Relaxed structures: Fm-3m Rh(100) on R-3m RbNdO2(10-14)

4 cells of Rh(100) on 1 of RbNdO2(10-14), with [001] along [1-210]; the film is strained by +2.2% and −4.2% in the plane and +1.3% along its normal. The learned potential PET-MAD placed the film on the substrate, for up to three pairs of terminations. DFT then relaxed up to 6 Å on each side of the interface, with the rest of the substrate held and the rest of the film rigid, and the same atoms of each slab alone.

The interface (Nd7O14Rb7Rh28), relaxed in r2SCAN+rVV10:
56
Lattice="3.6339 0 0 0 7.7528 0 0 0 44.8" pbc="T T F"
Rb 0.005 5.156 7.075
O 1.815 7.481 7.302
Nd 3.631 1.206 7.425
O 1.816 2.878 7.617
O 0.001 1.465 9.774
Nd 1.814 3.103 10.003
Rb 1.82 6.901 10.057
O 3.634 4.665 10.283
O 1.817 3.244 12.524
Rb 0 0.94 12.76
Nd 0 4.816 12.76
O 1.817 6.388 12.996
O 0 4.948 15.171
Rb 1.817 2.643 15.406
Nd 1.817 6.519 15.406
O 0 0.338 15.642
O 1.817 6.651 17.817
Nd 0 0.47 18.053
Rb 0 4.346 18.053
O 1.817 2.042 18.289
O 3.632 0.612 20.459
Nd 1.815 2.183 20.699
Rb 1.815 6.059 20.783
O 3.631 3.789 21.032
O 1.813 2.249 23.024
Rb 3.632 7.72 23.348
Nd 3.63 3.727 23.435
O 1.812 5.313 23.838
Rh 1.807 5.394 25.913
Rh 1.806 1.536 26.223
Rh 3.623 3.437 26.309
Rh 3.623 7.361 26.288
Rh 3.623 5.406 28.016
Rh 3.623 1.52 28.105
Rh 1.806 3.488 28.103
Rh 1.806 7.323 28.087
Rh 1.806 1.526 30.002
Rh 3.623 3.474 30.009
Rh 1.806 5.405 29.982
Rh 3.623 7.333 30.006
Rh 3.623 1.528 31.908
Rh 1.806 3.466 31.908
Rh 3.623 5.405 31.908
Rh 1.806 7.343 31.908
Rh 1.804 1.529 33.826
Rh 3.621 3.467 33.826
Rh 1.804 5.406 33.826
Rh 3.621 7.344 33.826
Rh 3.621 1.526 35.74
Rh 1.804 3.464 35.74
Rh 3.621 5.402 35.74
Rh 1.804 7.341 35.74
Rh 1.806 1.528 37.581
Rh 3.623 3.466 37.581
Rh 1.806 5.405 37.581
Rh 3.623 7.343 37.581

The strained slab of Fm-3m Rh(100) alone (Rh28), relaxed in r2SCAN+rVV10:
28
Lattice="3.6339 0 0 0 7.7528 0 0 0 25.6" pbc="T T F"
Rh 1.791 1.595 7.116
Rh 3.608 3.533 7.116
Rh 1.791 5.471 7.116
Rh 3.608 7.41 7.116
Rh 3.608 1.594 8.971
Rh 1.791 3.532 8.971
Rh 3.608 5.47 8.971
Rh 1.791 7.408 8.971
Rh 1.791 1.594 10.888
Rh 3.608 3.532 10.888
Rh 1.791 5.471 10.888
Rh 3.608 7.409 10.888
Rh 3.608 1.595 12.8
Rh 1.791 3.533 12.8
Rh 3.608 5.471 12.8
Rh 1.791 7.409 12.8
Rh 1.79 1.596 14.717
Rh 3.607 3.534 14.717
Rh 1.79 5.472 14.717
Rh 3.607 7.41 14.717
Rh 3.607 1.592 16.631
Rh 1.79 3.531 16.631
Rh 3.607 5.469 16.631
Rh 1.79 7.407 16.631
Rh 1.791 1.595 18.473
Rh 3.608 3.533 18.473
Rh 1.791 5.471 18.473
Rh 3.608 7.409 18.473
